Relaxed structures: ScZrN2

The amount of W in ScZrN2 was varied, by putting it in place of one Sc atom in cells of 40 and 16 atoms. In each cell the atoms and the lattice relaxed.

ScZrN2 (P4/mmm), relaxed in HSE12s:
{"group": "P4/mmm", "cell": {"a": 3.195, "c": 4.504}, "sites": [["N", "1b", 0, 0, 0.5], ["N", "1c", 0.5, 0.5, 0], ["Sc", "1a", 0, 0, 0], ["Zr", "1d", 0.5, 0.5, 0.5]]}

W substituting for Sc in ScZrN2 (P4/mmm), 10% W, relaxed in r2SCAN:
{"group": "I4/m", "cell": {"a": 10.134, "c": 9.04}, "sites": [["N", "4c", 0, 0.5, 0], ["N", "4e", 0, 0, 0.253], ["N", "8h", 0.0988, 0.7994, 0.5], ["N", "8h", 0.1005, 0.7986, 0], ["N", "16i", 0.1005, 0.2997, 0.2487], ["Sc", "2b", 0, 0, 0.5], ["Sc", "8h", 0.0997, 0.2987, 0], ["Sc", "8h", 0.1003, 0.301, 0.5], ["W", "2a", 0, 0, 0], ["Zr", "4d", 0, 0.5, 0.25], ["Zr", "16i", 0.0998, 0.8019, 0.2475]]}

W substituting for Sc in ScZrN2 (P4/mmm), 10% W, relaxed in PBEsol:
{"group": "I4/m", "cell": {"a": 10.06, "c": 8.978}, "sites": [["N", "4c", 0, 0.5, 0], ["N", "4e", 0, 0, 0.2515], ["N", "8h", 0.0989, 0.7992, 0.5], ["N", "8h", 0.0995, 0.8008, 0], ["N", "16i", 0.1005, 0.2998, 0.2488], ["Sc", "2b", 0, 0, 0.5], ["Sc", "8h", 0.1, 0.2994, 0], ["Sc", "8h", 0.1011, 0.3012, 0.5], ["W", "2a", 0, 0, 0], ["Zr", "4d", 0, 0.5, 0.25], ["Zr", "16i", 0.0997, 0.8015, 0.2483]]}

W substituting for Sc in ScZrN2 (P4/mmm), 10% W, relaxed in HSE06:
{"group": "I4/m", "cell": {"a": 10.093, "c": 9.003}, "sites": [["N", "4c", 0, 0.5, 0], ["N", "4e", 0, 0, 0.254], ["N", "8h", 0.0987, 0.7995, 0.5], ["N", "8h", 0.1015, 0.7962, 0], ["N", "16i", 0.1005, 0.2995, 0.2486], ["Sc", "2b", 0, 0, 0.5], ["Sc", "8h", 0.0992, 0.2973, 0], ["Sc", "8h", 0.0998, 0.3011, 0.5], ["W", "2a", 0, 0, 0], ["Zr", "4d", 0, 0.5, 0.25], ["Zr", "16i", 0.0999, 0.8019, 0.2469]]}

W substituting for Sc in ScZrN2 (P4/mmm), 10% W, relaxed in HSE12s:
{"group": "I4/m", "cell": {"a": 10.076, "c": 8.988}, "sites": [["N", "4c", 0, 0.5, 0], ["N", "4e", 0, 0, 0.2541], ["N", "8h", 0.0987, 0.7996, 0.5], ["N", "8h", 0.1017, 0.7958, 0], ["N", "16i", 0.1005, 0.2995, 0.2487], ["Sc", "2b", 0, 0, 0.5], ["Sc", "8h", 0.0992, 0.2971, 0], ["Sc", "8h", 0.0997, 0.301, 0.5], ["W", "2a", 0, 0, 0], ["Zr", "4d", 0, 0.5, 0.25], ["Zr", "16i", 0.0998, 0.8019, 0.2468]]}

W substituting for Sc in ScZrN2 (P4/mmm), 25% W, relaxed in r2SCAN:
{"group": "I4/mmm", "cell": {"a": 6.384, "c": 9.003}, "sites": [["N", "4d", 0, 0.5, 0.25], ["N", "4e", 0, 0, 0.2519], ["N", "8h", 0.2497, 0.2497, 0], ["Sc", "2b", 0, 0, 0.5], ["Sc", "4c", 0, 0.5, 0], ["W", "2a", 0, 0, 0], ["Zr", "8f", 0.25, 0.25, 0.25]]}

W substituting for Sc in ScZrN2 (P4/mmm), 25% W, relaxed in PBEsol:
{"group": "I4/mmm", "cell": {"a": 6.338, "c": 8.944}, "sites": [["N", "4d", 0, 0.5, 0.25], ["N", "4e", 0, 0, 0.2505], ["N", "8h", 0.2483, 0.2483, 0], ["Sc", "2b", 0, 0, 0.5], ["Sc", "4c", 0, 0.5, 0], ["W", "2a", 0, 0, 0], ["Zr", "8f", 0.25, 0.25, 0.25]]}

W substituting for Sc in ScZrN2 (P4/mmm), 25% W, relaxed in HSE06:
{"group": "I4/mmm", "cell": {"a": 6.357, "c": 8.964}, "sites": [["N", "4d", 0, 0.5, 0.25], ["N", "4e", 0, 0, 0.2533], ["N", "8h", 0.2492, 0.2492, 0.5], ["Sc", "2b", 0, 0, 0.5], ["Sc", "4c", 0, 0.5, 0], ["W", "2a", 0, 0, 0], ["Zr", "8f", 0.25, 0.25, 0.25]]}

W substituting for Sc in ScZrN2 (P4/mmm), 25% W, relaxed in HSE12s:
{"group": "I4/mmm", "cell": {"a": 6.346, "c": 8.949}, "sites": [["N", "4d", 0, 0.5, 0.25], ["N", "4e", 0, 0, 0.2539], ["N", "8h", 0.249, 0.249, 0.5], ["Sc", "2b", 0, 0, 0.5], ["Sc", "4c", 0, 0.5, 0], ["W", "2a", 0, 0, 0], ["Zr", "8f", 0.25, 0.25, 0.25]]}
